Relaxed structures: Fm-3m Li2Se(110) on I41/amd ZrSiO4(100)

3 cells of Li2Se(110) on 2 of ZrSiO4(100), with [001] along [001]; the film is strained by +4.6% and +0.6% in the plane and −0.8% along its normal. The learned potential PET-MAD placed the film on the substrate, for up to three pairs of terminations. DFT then relaxed up to 6 Å on each side of the interface, with the rest of the substrate held and the rest of the film rigid, and the same atoms of each slab alone.

The interface (54 Li, 96 O, 27 Se, 24 Si and 24 Zr atoms), relaxed in r2SCAN+rVV10:
225
Lattice="5.9897 0 0 0 13.211 0 0 0 50.4" pbc="T T F"
O 4.749 3.301 6.746
O 5.731 6.604 6.744
O 4.749 9.906 6.746
O 5.731 13.209 6.744
O 3.387 1.187 7.79
O 1.107 2.111 7.788
Si 5.958 3.301 7.803
O 1.106 4.492 7.787
O 3.385 5.413 7.787
Si 4.524 6.603 7.804
O 3.387 7.793 7.79
O 1.107 8.716 7.788
Si 5.958 9.906 7.803
O 1.106 11.097 7.787
O 3.385 12.019 7.787
Si 4.524 13.208 7.804
Zr 3.065 3.301 7.965
Zr 1.425 6.603 7.964
Zr 3.065 9.906 7.965
Zr 1.425 13.209 7.964
O 4.981 3.302 9.152
O 5.503 6.604 9.151
O 4.981 9.907 9.152
O 5.503 13.209 9.151
O 1.899 -0.001 10.002
O 2.592 3.302 10.001
O 1.899 6.604 10.002
O 2.592 9.908 10.001
Si 2.987 -0.001 11.218
Zr 5.971 0 11.215
O 4.055 1.22 11.222
O 0.436 2.082 11.222
Si 1.505 3.302 11.218
Zr 4.512 3.303 11.215
O 0.436 4.522 11.223
O 4.056 5.385 11.223
Si 2.987 6.604 11.218
Zr 5.971 6.605 11.215
O 4.055 7.825 11.222
O 0.436 8.687 11.222
Si 1.505 9.907 11.218
Zr 4.512 9.908 11.215
O 0.436 11.127 11.223
O 4.056 11.99 11.223
O 1.922 0 12.437
O 2.571 3.303 12.437
O 1.922 6.606 12.437
O 2.571 9.908 12.437
O 5.565 0 13.303
O 4.917 3.303 13.303
O 5.565 6.606 13.303
O 4.917 9.908 13.303
Zr 1.497 0 14.521
Si 4.492 0 14.521
O 3.419 1.218 14.521
O 1.073 2.085 14.521
Si 0 3.303 14.521
Zr 2.995 3.303 14.521
O 1.073 4.521 14.521
O 3.419 5.387 14.521
Zr 1.497 6.606 14.521
Si 4.492 6.606 14.521
O 3.419 7.824 14.521
O 1.073 8.69 14.521
Si 0 9.908 14.521
Zr 2.995 9.908 14.521
O 1.073 11.126 14.521
O 3.419 11.993 14.521
O 5.565 0 15.739
O 4.917 3.303 15.739
O 5.565 6.606 15.739
O 4.917 9.908 15.739
O 1.922 0 16.606
O 2.571 3.303 16.606
O 1.922 6.606 16.606
O 2.571 9.908 16.606
Zr 0 0 17.824
Si 2.995 0 17.824
O 4.068 1.218 17.824
O 0.424 2.085 17.824
Si 1.497 3.303 17.824
Zr 4.492 3.303 17.824
O 0.424 4.521 17.824
O 4.068 5.387 17.824
Zr 0 6.606 17.824
Si 2.995 6.606 17.824
O 4.068 7.824 17.824
O 0.424 8.69 17.824
Si 1.497 9.908 17.824
Zr 4.492 9.908 17.824
O 0.424 11.126 17.824
O 4.068 11.993 17.824
O 1.922 0 19.042
O 2.571 3.303 19.042
O 1.922 6.606 19.042
O 2.571 9.908 19.042
O 5.565 0 19.909
O 4.917 3.303 19.909
O 5.565 6.606 19.909
O 4.917 9.908 19.909
Si 4.489 0.001 21.123
O 3.42 1.219 21.118
O 1.071 2.083 21.119
Si 0.01 3.305 21.115
Zr 3.002 3.311 21.102
O 1.072 4.527 21.114
O 3.422 5.396 21.119
Zr 1.502 6.612 21.138
Si 4.502 6.608 21.139
O 3.428 7.828 21.142
O 1.072 8.692 21.134
Zr 2.99 9.906 21.143
Si 5.986 9.909 21.134
O 1.073 11.123 21.119
O 3.423 11.99 21.125
Zr 1.496 13.204 21.117
O 4.915 3.322 22.326
O 5.569 13.192 22.337
O 5.572 6.612 22.362
O 4.926 9.912 22.368
O 2.589 3.366 23.151
O 1.922 6.636 23.226
O 2.576 9.91 23.235
O 1.909 13.144 23.188
O 4.024 1.244 24.175
O 0.47 2.088 24.228
O 4.056 5.372 24.32
Zr 0.009 0.05 24.399
Si 2.977 0.026 24.402
Si 1.532 3.303 24.373
Zr 4.497 3.285 24.361
Si 2.998 6.607 24.449
O 0.44 11.155 24.414
O 0.414 4.48 24.453
Zr 0.02 6.572 24.479
O 4.087 7.829 24.53
Si 1.53 9.935 24.494
Zr 4.506 9.929 24.468
O 0.458 8.691 24.551
O 4.088 12.046 24.554
O 2.614 3.284 25.589
O 1.941 0.053 25.659
O 1.957 6.573 25.693
O 2.628 9.968 25.687
Li 3.152 11.622 26.726
Li 2.447 1.74 26.752
Li 2.46 4.887 26.763
Se 5.202 1.296 26.951
Li 0.916 8.018 27.034
Li 3.721 8.143 27.046
Se 5.225 6.081 27.099
Se 5.291 10.179 27.188
Li 0.534 12.43 27.377
Li 0.708 1.587 29.111
Se 2.306 3.611 29.083
Li 0.76 5.783 29.126
Se 2.273 12.421 29.131
Li 3.798 1.384 29.156
Li 3.781 5.829 29.189
Se 2.293 8.017 29.178
Li 0.849 10.165 29.225
Li 3.772 10.206 29.227
Se 5.283 1.419 31.226
Li 0.807 3.636 31.212
Li 3.795 3.616 31.201
Se 5.289 5.815 31.244
Li 0.773 8 31.246
Li 0.772 12.444 31.221
Li 3.797 12.427 31.239
Li 3.815 8.015 31.252
Se 5.288 10.228 31.259
Li 0.806 1.418 33.326
Li 3.776 1.417 33.326
Se 2.292 3.62 33.326
Li 0.806 5.822 33.326
Li 3.776 5.821 33.326
Se 2.292 8.023 33.326
Li 0.806 10.226 33.326
Li 3.776 10.224 33.326
Se 2.292 12.427 33.326
Se 5.286 1.418 35.414
Li 0.781 3.619 35.414
Li 3.801 3.62 35.414
Se 5.286 5.822 35.414
Li 0.781 8.023 35.414
Li 3.801 8.024 35.414
Se 5.286 10.225 35.414
Li 0.781 12.426 35.414
Li 3.801 12.428 35.414
Li 0.806 1.418 37.501
Li 3.776 1.417 37.501
Se 2.292 3.62 37.501
Li 0.806 5.822 37.501
Li 3.776 5.821 37.501
Se 2.292 8.023 37.501
Li 0.806 10.226 37.501
Li 3.776 10.224 37.501
Se 2.292 12.427 37.501
Se 5.284 1.418 39.56
Li 0.773 3.62 39.575
Li 3.807 3.62 39.575
Se 5.284 5.821 39.56
Li 0.773 8.024 39.575
Li 3.807 8.023 39.575
Se 5.284 10.225 39.56
Li 0.773 12.428 39.575
Li 3.807 12.427 39.575
Li 0.779 1.419 41.658
Li 3.785 1.417 41.655
Se 2.286 3.619 41.689
Li 0.779 5.822 41.658
Li 3.785 5.821 41.655
Se 2.286 8.023 41.689
Li 0.779 10.226 41.658
Li 3.785 10.224 41.655
Se 2.286 12.427 41.689
Li 0.596 3.621 43.584
Li 3.97 3.623 43.587
Li 0.596 8.024 43.584
Li 3.97 8.026 43.587
Li 0.596 12.428 43.584
Li 3.97 12.43 43.587
Se 5.278 1.417 43.708
Se 5.278 5.821 43.708
Se 5.278 10.225 43.708

The strained slab of Fm-3m Li2Se(110) alone (54 Li and 27 Se atoms), relaxed in r2SCAN+rVV10:
81
Lattice="5.9897 0 0 0 13.211 0 0 0 30.24" pbc="T T F"
Se 5.295 1.441 6.826
Se 5.295 5.845 6.826
Se 5.295 10.248 6.826
Li 3.986 3.647 6.945
Li 3.986 8.05 6.945
Li 3.986 12.454 6.945
Li 0.613 3.644 6.95
Li 0.613 8.048 6.95
Li 0.613 12.451 6.95
Se 2.303 3.643 8.845
Se 2.303 8.047 8.845
Se 2.303 12.45 8.845
Li 0.799 1.442 8.876
Li 3.805 1.441 8.879
Li 0.799 5.846 8.876
Li 3.805 5.845 8.879
Li 0.799 10.249 8.876
Li 3.805 10.248 8.879
Se 5.301 1.441 10.974
Li 0.788 3.642 10.959
Li 3.822 3.645 10.958
Se 5.301 5.845 10.974
Li 0.788 8.046 10.959
Li 3.822 8.048 10.958
Se 5.301 10.249 10.974
Li 0.788 12.449 10.959
Li 3.822 12.452 10.958
Li 0.822 1.442 13.033
Li 3.792 1.441 13.033
Se 2.308 3.643 13.032
Li 0.822 5.846 13.033
Li 3.792 5.844 13.033
Se 2.308 8.047 13.032
Li 0.822 10.249 13.033
Li 3.792 10.248 13.033
Se 2.308 12.451 13.032
Se 5.303 1.442 15.12
Li 0.797 3.642 15.12
Li 3.817 3.644 15.12
Se 5.303 5.845 15.12
Li 0.797 8.046 15.12
Li 3.817 8.047 15.12
Se 5.303 10.249 15.12
Li 0.797 12.45 15.12
Li 3.817 12.451 15.12
Li 0.822 1.442 17.208
Li 3.792 1.441 17.208
Se 2.308 3.643 17.207
Li 0.822 5.846 17.208
Li 3.792 5.844 17.208
Se 2.308 8.047 17.207
Li 0.822 10.249 17.208
Li 3.792 10.248 17.208
Se 2.308 12.451 17.207
Se 5.3 1.441 19.267
Li 0.789 3.644 19.281
Li 3.823 3.643 19.282
Se 5.3 5.845 19.267
Li 0.789 8.048 19.281
Li 3.823 8.047 19.282
Se 5.3 10.248 19.267
Li 0.789 12.451 19.281
Li 3.823 12.45 19.282
Li 0.795 1.442 21.365
Li 3.801 1.44 21.362
Se 2.303 3.643 21.395
Li 0.795 5.846 21.365
Li 3.801 5.844 21.362
Se 2.303 8.046 21.395
Li 0.795 10.25 21.365
Li 3.801 10.248 21.362
Se 2.303 12.45 21.395
Li 0.613 3.644 23.291
Li 3.986 3.646 23.294
Li 0.613 8.048 23.291
Li 3.986 8.05 23.294
Li 0.613 12.451 23.291
Li 3.986 12.453 23.294
Se 5.294 1.441 23.414
Se 5.294 5.845 23.414
Se 5.294 10.248 23.414
